Relaxed point defects in Hf3ZrC4 (Pm-3m)

Each is one defect in a periodic cell, named by the atoms that it adds and removes. Nearby atoms may have rearranged, and its site needn't be the most stable one. Unless it was free, the lattice is the bulk crystal's, which may come from another functional.

One C vacancy (C35Hf27Zr9), relaxed in PBEsol:
71
Lattice="0 -4.6226 -9.2452 -9.2452 0 4.6226 -4.6226 9.2452 0" pbc="T T T"
Hf -4.63 -2.318 -6.929
C -2.311 -2.309 -6.935
C -4.623 0 -6.934
Hf -2.314 -0.017 -6.928
C -6.934 2.309 -6.933
Hf -4.616 2.318 -6.939
C -9.255 4.623 -6.925
Hf -6.934 4.623 -6.934
C -4.613 4.623 -6.943
C -9.232 -2.32 -4.623
C -4.643 -2.322 -4.623
Hf -2.297 -2.306 -4.62
C -0.004 -2.313 -4.622
Hf -6.931 -2.218 -4.624
C -11.555 0.022 -4.622
Zr -9.245 0 -4.623
C -6.935 -0.022 -4.624
Zr -4.611 0.013 -4.628
C -2.313 0.002 -4.619
Hf -11.559 2.218 -4.622
C -9.258 2.32 -4.623
Hf -6.923 2.312 -4.625
C -4.63 2.311 -4.621
Hf -2.306 2.3 -4.61
Zr -9.172 4.624 -4.62
C -6.964 4.624 -4.625
Zr -4.625 4.626 -4.608
Hf -9.238 -2.318 -2.317
C -6.934 -2.321 -2.319
Hf -4.63 -2.316 -2.317
C -9.244 0 -2.309
Hf -6.936 0.014 -2.311
C -4.621 0.001 -2.307
Hf -2.321 -0.006 -2.321
C -11.557 2.329 -2.323
Hf -9.252 2.318 -2.318
C -6.934 2.306 -2.311
Hf -4.623 2.311 -2.311
C -2.312 2.316 -2.312
C -9.26 4.623 -2.327
Hf -6.925 4.628 -2.302
C -4.625 4.621 -2.316
C -6.934 6.934 -2.311
Hf -4.615 6.939 -2.305
Hf -11.556 4.62 -2.218
Zr -9.252 0.002 -0.017
C -6.934 -0.002 0.023
Zr -4.62 -0.003 -0.014
C -2.281 -0.001 0.002
Zr -0.073 -0.001 -0.002
C -9.245 2.311 0
Hf -6.939 2.322 -0.013
C -4.616 2.311 -0.001
Hf -2.322 2.31 0.003
C -11.556 4.624 -0.023
Zr -9.239 4.62 0.017
C -6.932 4.621 -0.003
Zr -4.634 4.61 0.006
Hf -11.556 6.934 0
C -9.241 6.935 0
Hf -6.948 6.928 -0.002
C -4.602 6.944 0
Hf -6.934 0.003 2.218
C -9.231 0 2.327
Hf -9.238 2.305 2.318
C -6.934 2.294 2.323
Hf -11.554 4.608 2.311
C -9.247 4.622 2.309
Hf -6.931 4.64 2.305
C -11.557 6.944 2.319
Hf -9.252 6.941 2.317
